Relaxed structures: amorphous SiO2/HfO2 with an oxide layer of 50% Dy and 50% Zr

Each slab has the added oxide between SiO2 below and HfO2 above. Learned potentials melted, quenched and relaxed it. DFT then relaxed only its middle, for up to 12 steps.

A slab (Dy4Hf24O110Si24Zr4), relaxed in r2SCAN:
166
Lattice="10.5 0 0 0 10.5 0 0 0 29" pbc="T T F"
O 9.397 2.346 5.134
O 8.346 4.826 5.141
O 0.727 4.237 5.167
Si 9.644 3.925 5.535
O 1.41 1.772 5.603
O 10.32 10.194 5.624
O 6.551 6.678 5.747
O 3.377 3.662 5.811
Si 10.37 1.303 5.92
Si 1.814 3.294 6.014
O 2.364 9.515 6.128
Si 7.235 5.285 6.257
O 6.019 4.172 6.402
O 4.699 8.564 6.353
Si 0.819 9.331 6.579
O 4.219 6.012 6.672
Si 5.361 7.169 6.739
Si 4.443 4.417 6.795
O 0.429 7.787 6.908
O 9.6 4.135 7.122
Si 3.451 9.07 7.257
O 9.992 1.498 7.501
O 1.483 3.366 7.612
O 7.773 5.666 7.767
O 2.749 7.837 8.094
O 0.869 9.965 8.079
Si 0.24 4.218 8.241
O 4.112 3.984 8.319
Si 1.226 7.245 8.256
O 5.928 7.349 8.267
O 4.053 10.207 8.259
O 0.948 5.666 8.352
Si 10.428 0.563 8.754
Si 7.169 6.578 8.933
O 9.043 10.419 9.283
O 9.81 3.801 9.536
O 6.374 0.25 9.562
O 8.258 7.591 9.6
O 0.737 7.775 9.683
Si 4.846 10.181 9.677
Si 3.585 4.027 9.846
O 0.738 1.291 9.938
O 2.026 3.565 10.071
O 6.639 5.587 10.086
Si 7.84 0.342 10.278
O 4.716 8.784 10.481
O 3.963 0.601 10.628
O 3.742 5.426 10.64
O 8.213 1.874 10.738
O 4.497 3.039 10.71
Si 9.127 3.226 10.915
Si 1.294 2.411 10.972
Si 8.448 8.099 11.132
Si 1.003 7.697 11.264
O 7.811 9.588 11.362
Si 3.996 1.822 11.645
Si 7.09 5.488 11.631
O 2.222 8.745 11.648
O 8.235 4.336 11.706
O 9.976 8.28 11.744
O 10.489 2.965 11.799
Si 3.86 8.671 11.885
O 2.417 1.953 12.032
O 1.193 6.32 11.982
O 7.715 6.952 12.047
Si 4.136 5.647 12.202
O 4.194 7.205 12.436
O 5.747 5.195 12.491
O 5.025 1.75 12.832
O 10.39 0.272 13.054
O 4.5 9.56 13.059
O 3.362 5.024 13.465
Zr 9.823 9.094 13.914
Dy 1.076 5.321 13.954
Si 5.151 1.95 14.431
O 10.024 7.062 14.417
O 1.312 3.19 14.458
Zr 0.225 1.521 14.607
O 7.965 9.054 14.557
O 6.002 3.292 14.727
Zr 5.653 9.246 14.707
O 9.024 2.295 14.864
O 6.158 0.788 15.01
O 6.083 7.297 15.024
O 3.708 2.098 15.099
Dy 5.271 5.29 15.063
O 0.255 9.872 15.512
Dy 8.267 7.074 15.677
O 4.198 9.499 16.009
O 1.231 5.137 16.12
Dy 7.494 2.531 16.197
Hf 2.401 3.12 16.261
O 7.613 4.95 16.257
O 1.003 1.585 16.601
O 4.003 4.545 16.56
Hf 0.442 10.154 17.462
O 9.038 1.294 17.749
O 3.349 1.801 17.688
O 9.184 6.622 17.686
O 9.058 9.221 17.739
O 0.722 7.969 17.804
O 6.12 9.033 17.788
Hf 4.275 10.307 17.798
O 6.02 1.15 17.859
Hf 0.729 5.807 17.898
O 5.871 6.183 17.98
O 2.291 9.941 18.147
O 2.6 6.594 18.229
Hf 7.785 5.267 18.279
O 2.035 4.058 18.368
Hf 4.025 5.258 18.448
Zr 7.585 10.303 18.428
O 7.154 3.46 18.588
O 9.689 4.277 18.671
O 4.166 8.895 19.343
Hf 2.596 2.412 19.412
Hf 9.411 2.461 19.373
Hf 2.159 8.238 19.425
Hf 5.808 2.29 19.549
Hf 5.884 7.758 19.455
Hf 9.506 7.983 19.464
O 4.322 3.662 19.603
O 0.679 1.672 19.747
O 0.429 9.324 19.833
O 7.687 6.423 19.947
O 0.573 6.58 19.944
O 7.647 8.978 19.902
O 4.19 1.092 19.963
O 7.668 1.314 19.988
O 4.362 6.442 20.059
O 2.417 2.435 21.603
O 5.917 2.437 21.604
O 9.411 2.439 21.606
O 2.416 7.687 21.616
O 5.917 7.689 21.617
O 9.409 7.691 21.618
O 2.419 5.162 21.807
O 5.92 5.162 21.809
O 9.419 5.164 21.811
O 2.418 10.408 21.801
O 5.919 10.409 21.804
O 9.418 10.411 21.804
Hf 0.668 1.024 22.087
Hf 4.17 1.023 22.087
Hf 7.668 1.027 22.089
Hf 0.668 6.276 22.101
Hf 4.17 6.275 22.1
Hf 7.668 6.28 22.104
Hf 2.419 3.686 23.19
Hf 5.92 3.686 23.192
Hf 9.418 3.688 23.193
Hf 2.418 8.942 23.196
Hf 5.918 8.941 23.198
Hf 9.417 8.943 23.199
O 0.667 2.394 23.558
O 4.168 2.393 23.559
O 7.667 2.394 23.564
O 0.672 4.834 23.624
O 4.169 4.833 23.622
O 7.67 4.835 23.625
O 0.665 7.647 23.571
O 4.167 7.646 23.572
O 7.665 7.647 23.579
O 0.669 10.089 23.618
O 4.167 10.089 23.619
O 7.668 10.091 23.621

A slab (Dy4Hf24O110Si24Zr4), relaxed in r2SCAN:
166
Lattice="10.5 0 0 0 10.5 0 0 0 29" pbc="T T F"
O 9.19 0.723 5.095
O 6.332 1.3 5.075
O 3.861 0.31 5.238
O 1.359 10.039 5.321
O 3.289 8.157 5.502
O 3.444 5.372 5.654
Si 7.74 1.018 5.849
Si 4.929 1.329 5.928
Si 2.856 9.693 5.884
Si 10.483 0.13 5.966
O 4.402 2.863 6.008
Si 3.821 6.833 6.281
O 5.456 6.79 6.298
Si 3.469 4.04 6.604
O 7.414 4.981 6.568
O 7.447 10.14 6.631
O 1.947 3.514 6.654
O 8.003 7.577 6.664
O 0.426 1.409 6.837
O 7.867 2.301 6.836
O 9.841 3.925 6.802
O 9.927 9.384 6.84
Si 6.879 6.454 6.992
Si 0.567 2.962 7.228
Si 8.284 3.799 7.263
Si 8.409 9.022 7.269
O 5.157 0.792 7.462
O 3.045 9.826 7.514
O 3.082 6.84 7.759
O 3.98 4.497 8.109
O 5.314 8.679 8.282
Si 4.472 10.071 8.288
O 6.716 6.516 8.612
O 0.556 2.949 8.846
O 8.104 3.951 8.855
Si 3.325 5.739 8.938
O 8.279 9.181 8.861
Si 5.666 7.454 9.363
O 2.045 5.124 9.713
O 4.216 0.083 9.792
O 4.39 6.567 9.893
Si 0.935 3.959 10.114
Si 7.623 9.305 10.319
Si 8.508 4.143 10.411
O 10.055 4.708 10.479
O 6.504 8.146 10.555
O 6.71 0.118 10.74
O 7.501 5.271 11.021
Si 5.095 0.145 11.14
O 8.368 2.779 11.213
O 8.903 9.238 11.275
O 1.529 3.192 11.467
O 4.959 1.423 12.1
O 4.553 9.48 12.131
Si 6.82 5.276 12.5
O 5.851 6.585 12.627
Dy 7.071 2.095 12.702
O 2.475 7.76 12.742
Si 9.215 9.535 12.822
O 6.051 3.949 12.907
O 0.347 9.48 13.021
Si 1.473 3.116 13.101
Zr 4.433 7.726 13.216
O 8.393 0.308 13.375
O 10.411 3.365 13.51
Si 1.129 8.115 13.516
O 8.039 5.474 13.557
O 0.16 6.87 13.723
O 1.937 1.679 13.825
O 2.398 4.304 13.781
O 8.552 8.391 13.752
Dy 4.057 0.499 13.991
O 5.063 9.011 14.619
O 5.886 1.278 14.774
O 8.14 2.697 14.829
Hf 8.954 6.629 14.769
Si 9.61 3.366 14.908
O 4.144 6.14 14.853
Dy 7.193 9.688 14.965
Si 2.916 5.052 15.127
O 1.613 8.558 15.07
O 7.215 7.466 15.608
Zr 1.076 0.75 15.675
O 9.579 4.794 15.692
O 1.77 6.017 15.793
O 2.978 0.196 16.02
O 0.039 2.479 15.957
O 9.962 10.14 16.039
Si 1.196 7.439 16.199
Hf 6.72 2.312 16.291
O 3.262 4.046 16.319
Zr 5.761 6.316 16.275
O 6.639 4.559 16.359
O 10.109 7.446 16.515
O 7.247 0.359 16.864
O 1.733 8.1 17.635
O 1.252 0.17 17.83
Dy 10.181 4.054 17.763
O 4.762 8.33 17.827
Zr 10.111 9.315 17.841
O 5.432 2.843 17.877
O 8.148 2.84 17.869
O 4.853 0.362 17.991
O 4.767 5.425 18.045
O 6.73 6.735 18.038
Hf 3.186 9.815 18
O 1.543 2.837 18.148
O 8.268 8.747 18.214
Hf 6.423 9.604 18.307
Hf 2.986 4.36 18.36
O 1.235 5.463 18.41
Hf 6.758 4.526 18.533
O 8.717 5.314 18.796
O 9.823 0.412 19.312
Hf 1.172 1.51 19.508
Hf 4.897 1.751 19.512
Hf 4.955 6.934 19.516
Hf 8.165 7.071 19.518
O 3.03 0.636 19.6
Hf 8.345 1.768 19.598
Hf 1.613 7.061 19.575
O 6.707 0.549 19.69
O 10.205 7.95 19.763
O 3.416 3.179 19.949
O 3.207 5.866 19.87
O 3.09 8.452 19.887
O 10.082 2.946 19.964
O 6.482 8.401 20.035
O 6.657 3.091 20.063
O 6.517 5.76 20.188
O 1.375 1.946 21.652
O 4.871 1.946 21.654
O 8.374 1.946 21.654
O 1.375 7.197 21.657
O 4.872 7.196 21.658
O 8.371 7.197 21.657
O 1.372 4.467 21.845
O 8.373 4.468 21.848
O 1.372 9.717 21.848
O 4.876 9.72 21.847
O 4.873 4.468 21.85
O 8.372 9.717 21.851
Hf 3.122 3.35 22.138
Hf 10.123 3.35 22.138
Hf 6.622 3.351 22.138
Hf 3.124 8.6 22.141
Hf 6.621 8.599 22.144
Hf 10.123 8.6 22.142
Hf 1.373 0.685 23.234
Hf 4.874 0.685 23.235
Hf 8.373 0.683 23.237
Hf 1.373 5.933 23.236
Hf 4.872 5.934 23.239
Hf 8.373 5.934 23.237
O 3.121 1.974 23.611
O 6.624 1.968 23.605
O 10.123 1.97 23.607
O 3.122 7.224 23.613
O 6.62 7.219 23.613
O 10.123 7.221 23.611
O 3.12 4.782 23.665
O 6.624 4.779 23.667
O 10.123 4.78 23.665
O 3.124 10.034 23.664
O 6.622 10.028 23.672
O 10.123 10.03 23.668

A slab (Dy4Hf24O110Si24Zr4), relaxed in r2SCAN:
166
Lattice="10.5 0 0 0 10.5 0 0 0 29" pbc="T T F"
O 3.067 4.83 5.207
O 5.625 4.54 5.327
O 4.667 7.1 5.275
O 2.52 8.545 5.402
O 5.421 1.825 5.587
O 1.335 2.779 5.616
Si 4.436 5.567 5.721
O 0.04 7.7 5.736
O 4.965 9.688 5.719
O 0.708 10.421 5.659
O 9.241 5.176 5.847
Si 4.02 8.399 6.011
O 3.071 0.876 6.108
O 7.597 3.036 6.086
Si 1.106 8.886 6.119
Si 1.522 1.25 6.222
Si 5.995 3.208 6.191
Si 2.011 4.146 6.249
Si 4.64 0.647 6.353
Si 10.241 6.297 6.514
O 1.077 5.396 6.702
Si 8.636 4.002 6.816
O 4.352 5.691 7.341
O 9.753 3.099 7.557
O 2.792 3.655 7.602
O 3.855 8.33 7.641
O 5.402 3.393 7.716
O 1.316 8.785 7.746
O 1.115 1.322 7.767
O 5.012 0.699 7.937
O 9.558 6.74 7.934
O 7.817 4.798 7.973
Si 4.153 4.334 8.2
Si 10.461 2.067 8.575
Si 2.661 8.774 8.663
Si 8.626 5.834 8.902
O 3.02 10.187 9.326
O 9.666 0.871 9.382
Si 4.433 0.478 9.455
O 4.384 4.675 9.717
O 7.499 6.717 9.671
O 0.522 2.975 9.796
O 2.466 7.675 9.818
O 9.586 5.186 9.987
O 5.512 10.054 10.233
O 4.091 1.787 10.349
Si 9.418 0.489 10.946
O 7.831 0.317 11.085
Si 7.175 6.783 11.247
Si 4.465 5.055 11.274
Si 2.222 7.154 11.322
Si 0.52 2.966 11.414
Si 9.94 5.678 11.491
O 3.066 5.782 11.548
O 0.639 6.752 11.495
Si 6.542 9.939 11.477
O 5.793 5.976 11.627
O 6.809 8.304 11.667
O 10.135 9.712 11.661
Si 3.601 2.32 11.843
O 2.033 2.732 11.816
O 9.92 1.789 11.87
O 4.524 3.679 12.092
O 8.507 6.269 12.051
O 10.439 4.292 12.153
O 2.752 8.117 12.484
O 5.94 10.307 12.892
O 3.849 1.399 13.078
Si 10.133 9.512 13.327
Dy 5.141 8.218 13.595
O 0.288 8.172 13.937
O 8.634 9.914 13.884
O 0.486 0.176 14.102
Dy 5.539 1.549 14.341
Zr 9.342 1.605 14.332
O 4.015 6.443 14.362
Zr 2.177 7.378 14.436
O 7.553 2.593 14.496
O 0.219 2.845 14.784
O 3.598 9.169 14.914
O 1.715 5.507 15.006
O 6.565 8.162 15.046
O 5.144 3.493 15.247
O 9.003 4.883 15.741
Zr 3.865 4.902 15.764
O 5.573 0.015 15.933
Zr 7.175 4.203 15.999
Hf 0.436 4.334 16.047
O 9.066 0.746 16.093
Hf 7.598 9.453 16.054
Dy 0.393 9.517 16.155
O 1.9 7.891 16.337
Si 4.212 9.679 16.338
O 5.71 5.658 16.388
O 9.18 8.296 16.365
O 2.501 3.617 16.629
O 3.324 0.15 17.343
O 4.42 8.462 17.41
O 7.483 3.025 17.561
O 0.058 3.048 17.704
O 0.37 5.697 17.802
O 7.179 8.185 17.81
O 7.528 0.179 17.89
O 0.325 0.413 17.901
Dy 2.019 1.893 17.946
O 3.665 5.82 17.861
Hf 8.966 1.639 18.137
O 7.466 5.656 18.101
Hf 5.647 6.871 18.096
Hf 1.977 7.065 18.233
Hf 9.021 7.167 18.231
O 0.305 8.232 18.221
O 5.303 3.358 19.201
Hf 7.13 4.189 19.434
Hf 3.926 9.803 19.43
O 2.077 3.37 19.512
Hf 0.183 4.394 19.464
Hf 3.743 4.497 19.532
O 2.331 8.543 19.518
Hf 7.133 9.601 19.512
O 8.946 3.239 19.645
Hf 0.365 9.728 19.554
O 5.453 8.426 19.667
O 8.922 8.561 19.682
O 5.536 0.48 19.928
O 2.123 0.554 19.891
O 9.176 0.601 19.912
O 5.534 5.796 19.873
O 1.991 5.866 19.932
O 9.283 5.882 19.911
O 0.322 4.674 21.575
O 3.819 4.672 21.576
O 7.319 4.673 21.574
O 0.32 9.924 21.573
O 3.819 9.922 21.574
O 7.32 9.923 21.571
O 7.32 1.95 21.767
O 0.322 1.951 21.767
O 3.821 1.95 21.768
O 0.321 7.201 21.768
O 3.82 7.199 21.771
O 7.322 7.2 21.767
Hf 2.07 0.837 22.058
Hf 5.57 0.837 22.057
Hf 9.071 0.838 22.056
Hf 2.07 6.086 22.06
Hf 5.57 6.086 22.059
Hf 9.071 6.087 22.058
Hf 0.321 3.422 23.157
Hf 3.821 3.422 23.159
Hf 7.321 3.422 23.158
Hf 0.321 8.674 23.158
Hf 3.822 8.672 23.158
Hf 7.321 8.673 23.155
O 2.068 4.717 23.534
O 5.57 4.718 23.534
O 9.07 4.716 23.531
O 2.068 9.968 23.532
O 5.571 9.968 23.531
O 9.069 9.967 23.529
O 2.072 2.275 23.582
O 5.571 2.277 23.582
O 9.07 2.275 23.581
O 2.071 7.526 23.584
O 5.572 7.528 23.581
O 9.071 7.526 23.583

A slab (Dy4Hf24O110Si24Zr4), relaxed in r2SCAN:
166
Lattice="10.5 0 0 0 10.5 0 0 0 29" pbc="T T F"
O 4.816 9.271 5.101
O 5.303 1.534 5.227
O 2.946 6.941 5.324
O 7.318 10.379 5.312
O 1.127 8.597 5.415
O 5.71 4.229 5.528
Si 5.718 0.02 5.674
O 1.994 0.681 5.744
O 5.503 6.865 5.809
Si 4.252 7.87 5.817
O 0.053 6.23 5.891
O 7.854 5.862 6.027
Si 1.434 7.113 6.01
O 9.991 10.393 6.018
Si 5.011 2.874 6.109
O 3.381 3.003 6.075
O 0.699 2.908 6.184
Si 1.025 9.971 6.243
Si 8.499 0.38 6.324
O 8.59 2.023 6.302
Si 6.28 5.552 6.315
Si 2.096 2.129 6.5
Si 9.253 5.872 6.859
Si 9.8 2.844 7.031
O 5.594 0.103 7.298
O 3.852 8.416 7.283
O 9.397 4.352 7.398
O 1.685 7.072 7.629
O 5.571 2.79 7.654
O 1.512 9.627 7.773
O 8.112 10.235 7.767
O 6.005 5.307 7.916
O 2.183 1.842 8.105
O 9.069 6.907 8.122
Si 2.499 8.381 8.165
O 10.091 1.973 8.368
Si 6.66 10.375 8.479
Si 5.738 3.947 8.792
Si 1.024 2.347 9.107
O 1.224 3.978 9.214
O 5.952 9.057 9.165
O 4.294 4.232 9.496
O 3.1 8.744 9.612
O 7.006 0.899 9.714
Si 9.125 6.771 9.749
O 4.652 6.857 9.859
O 6.817 3.808 10.001
O 0.081 6.197 10.148
Si 4.692 8.493 10.067
O 9.043 8.312 10.158
Si 1.087 4.984 10.475
Si 4.154 5.488 10.517
O 0.938 1.808 10.623
O 7.993 5.984 10.667
O 2.574 5.473 11.007
O 8.887 2.341 11.101
Si 7.718 1.177 11.159
Si 6.914 4.85 11.257
O 4.916 9.018 11.535
O 0.288 4.16 11.631
O 5.354 5.235 11.635
Si 9.436 8.941 11.569
Si 10.404 2.547 11.665
O 0.519 9.13 11.748
O 8.643 10.38 11.736
O 6.668 1.422 12.312
O 7.478 4.494 12.724
O 8.815 8.121 12.82
O 0.09 2.106 13.163
Si 1.142 8.925 13.291
Dy 4.685 10.071 13.37
O 0.915 7.281 13.524
O 2.628 9.486 13.459
Dy 8.985 6.053 13.572
O 6.672 9.197 14.113
Zr 8.628 10.136 14.104
Dy 6.718 2.771 14.204
O 0.027 9.753 14.181
O 4.888 1.616 14.328
Zr 1.889 5.701 14.425
O 2.073 3.703 14.484
O 10.45 4.894 14.467
O 8.514 1.505 14.615
O 3.605 6.952 14.733
Zr 10.399 2.821 15.009
O 8.33 3.696 15.495
O 8.058 6.565 15.518
Dy 3.381 2.455 15.587
Zr 6.772 8.107 15.727
O 1.287 1.507 15.911
O 5.271 3.917 15.94
Si 3.38 7.966 15.969
O 4.654 9.054 16.003
O 8.39 9.349 16.043
O 2.054 8.869 16.166
O 1.708 6.003 16.306
Hf 8.392 4.995 16.939
O 10.303 3.689 17.248
O 3.826 6.968 17.335
Hf 1.364 10.434 17.297
O 9.862 0.998 17.509
O 3.41 1.144 17.465
Hf 4.781 4.946 17.493
O 2.941 3.942 17.576
O 6.597 5.955 17.588
O 9.888 6.212 17.649
O 6.571 8.736 17.635
O 6.612 0.781 17.747
Hf 1.149 5.035 17.903
Hf 8.396 10.135 17.949
Hf 4.848 10.124 18.037
O 10.43 9.139 18.141
O 8.08 3.493 18.484
O 2.861 9.411 18.499
Hf 10.054 2.376 18.942
O 5.047 3.478 18.879
Hf 3.031 2.401 19.081
Hf 6.632 2.249 19.159
Hf 6.62 7.359 19.182
Hf 9.916 7.525 19.171
Hf 3.312 7.649 19.227
O 1.363 1.071 19.292
O 1.249 3.578 19.415
O 1.416 6.54 19.427
O 8.265 8.73 19.402
O 5.022 8.741 19.521
O 4.789 1.018 19.639
O 8.41 1.072 19.631
O 4.822 6.183 19.601
O 8.302 6.236 19.687
O 3.104 2.174 21.257
O 6.6 2.17 21.259
O 10.105 2.169 21.263
O 3.106 7.423 21.265
O 6.602 7.42 21.268
O 10.101 7.419 21.267
O 3.099 4.897 21.459
O 6.601 4.896 21.459
O 10.105 4.892 21.458
O 3.1 10.148 21.462
O 6.603 10.142 21.457
O 10.102 10.144 21.454
Hf 1.351 0.76 21.744
Hf 4.853 0.757 21.745
Hf 8.351 0.758 21.744
Hf 8.354 6.009 21.75
Hf 1.352 6.008 21.752
Hf 4.851 6.01 21.752
Hf 3.101 3.42 22.844
Hf 6.6 3.422 22.842
Hf 10.102 3.423 22.845
Hf 3.101 8.673 22.849
Hf 6.603 8.671 22.849
Hf 10.102 8.675 22.846
O 1.359 2.127 23.217
O 4.853 2.127 23.217
O 8.345 2.13 23.215
O 1.358 7.38 23.221
O 4.852 7.377 23.227
O 8.354 7.379 23.223
O 1.35 4.567 23.277
O 4.848 4.567 23.273
O 8.353 4.569 23.27
O 1.347 9.82 23.271
O 4.853 9.817 23.27
O 8.353 9.821 23.27

A slab (Dy4Hf24O110Si24Zr4), relaxed in r2SCAN:
166
Lattice="10.5 0 0 0 10.5 0 0 0 29" pbc="T T F"
O 3.835 1.949 5.166
O 5.42 7.312 5.164
O 4.566 9.791 5.248
O 7.179 9.641 5.326
O 4.214 4.76 5.412
O 2.009 0.063 5.599
O 2.869 7.014 5.703
O 0.617 8.298 5.656
Si 5.799 8.831 5.731
O 9.753 10.49 5.657
Si 3.579 0.453 5.809
O 0.619 5.64 5.792
Si 4.319 6.324 5.908
O 7.817 1.751 6.015
Si 3.627 3.347 6.011
Si 8.202 0.136 6.138
O 2.006 3.444 6.189
Si 0.658 9.84 6.154
O 9.778 3.491 6.3
Si 1.352 7.005 6.252
Si 0.667 4.243 6.622
Si 8.435 2.931 6.999
O 5.976 8.555 7.323
O 3.978 0.544 7.387
O 4.425 3.103 7.407
O 7.401 4.099 7.523
O 4.625 6.351 7.51
O 8.092 10.269 7.732
O 0.725 9.852 7.763
O 1.272 7.04 7.885
Si 4.677 1.736 8.245
O 0.771 4.534 8.22
Si 5.634 7.336 8.336
O 8.822 2.155 8.366
O 6.238 1.427 8.569
Si 7.788 0.97 8.781
O 6.863 6.361 8.786
Si 7.09 4.785 8.972
Si 1.533 5.726 8.957
O 3.013 5.101 9.336
Si 1.059 9.459 9.298
O 2.451 8.621 9.533
O 3.925 2.363 9.596
O 4.992 8.116 9.635
O 5.702 4.28 9.655
O 8.447 4.609 9.858
O 10.33 8.61 9.905
Si 4.106 3.978 10.002
O 1.233 0.29 10.233
O 8.104 0.446 10.238
O 0.565 5.805 10.258
Si 3.769 8.785 10.487
Si 9.553 5.368 10.786
O 3.699 10.383 10.957
O 8.867 6.795 11.15
Si 9.842 8.072 11.356
Si 2.249 0.442 11.512
O 3.926 4.151 11.579
Si 8.209 0.117 11.801
O 3.653 8.016 11.894
O 9.838 4.501 12.107
O 8.971 9.214 12.072
O 1.878 1.866 12.235
O 0.568 7.637 12.313
O 6.806 0.206 12.54
O 9.165 1.201 12.586
O 1.733 10.018 12.814
Dy 1.967 4.011 13.05
O 2.956 5.887 13.273
Zr 2.266 7.67 13.262
Dy 5.163 4.848 13.374
O 7.147 3.532 13.627
Zr 0.389 0.953 13.663
Hf 8.918 4.599 13.939
O 0.063 2.972 14.094
O 3.865 3.394 14.106
Dy 7.262 1.43 14.164
O 7.556 6.088 14.178
O 0.135 5.764 14.483
O 9.198 0.602 15.19
O 5.036 6.264 15.207
O 5.528 0.703 15.315
O 1.398 1.289 15.411
O 2.538 7.473 15.479
O 10.331 8.715 15.541
O 7.682 8.915 15.494
Dy 3.473 2.205 15.783
Zr 7.067 7.034 15.812
O 8.944 3.889 15.898
Si 9.07 9.638 15.958
O 1.871 4.011 16.103
Hf 0.292 6.835 16.064
Hf 0.282 2.802 16.194
Si 3.983 7.091 16.165
O 4.984 8.472 16.251
Si 5.105 10.125 16.442
O 8.886 6.423 16.649
O 3.603 0.172 16.767
O 4.098 3.172 17.604
O 6.573 5.888 17.603
O 3.849 6.319 17.613
O 8.875 9.966 17.552
Zr 8.052 4.423 17.734
O 6.131 10.286 17.715
O 9.402 2.386 17.791
O 1.036 6.011 17.779
O 6.798 2.75 17.929
O 1.484 2.506 18.015
O 0.935 9.681 17.996
Hf 2.548 4.494 18.133
Hf 7.887 1.04 18.361
Hf 2.518 0.194 18.513
O 3.588 9.114 18.999
O 9.347 4.553 19.197
Hf 5.191 2.838 19.343
Hf 5.41 6.09 19.314
O 9.214 7.744 19.278
O 4.118 1.129 19.507
Hf 0.088 2.562 19.51
Hf 0.016 6.318 19.547
Hf 10.226 9.448 19.489
O 4.018 4.597 19.609
Hf 5.286 9.782 19.577
O 9.26 0.862 19.788
O 1.328 4.379 19.885
O 6.566 4.518 19.873
O 6.138 7.929 19.863
O 1.304 0.929 20.027
O 6.607 0.989 19.96
O 1.153 7.933 20.051
O 0.092 2.693 21.619
O 5.337 2.709 21.618
O 0.096 6.196 21.62
O 5.341 6.199 21.618
O 0.089 9.702 21.613
O 5.339 9.697 21.61
O 2.616 2.703 21.817
O 7.866 2.703 21.812
O 2.619 6.2 21.813
O 7.871 6.197 21.807
O 2.616 9.702 21.806
O 7.863 9.698 21.817
Hf 1.501 0.951 22.099
Hf 6.753 0.951 22.099
Hf 1.503 4.451 22.105
Hf 6.75 4.451 22.102
Hf 6.752 7.946 22.099
Hf 1.503 7.951 22.097
Hf 4.087 2.703 23.203
Hf 9.337 2.698 23.201
Hf 4.088 6.201 23.203
Hf 9.336 6.197 23.2
Hf 4.087 9.7 23.194
Hf 9.339 9.698 23.198
O 0.13 0.946 23.573
O 2.94 0.949 23.625
O 5.379 0.952 23.566
O 8.19 0.952 23.626
O 0.13 4.447 23.575
O 2.939 4.454 23.634
O 5.381 4.454 23.577
O 8.189 4.451 23.629
O 8.19 7.944 23.626
O 0.13 7.953 23.567
O 2.94 7.955 23.624
O 5.381 7.951 23.57
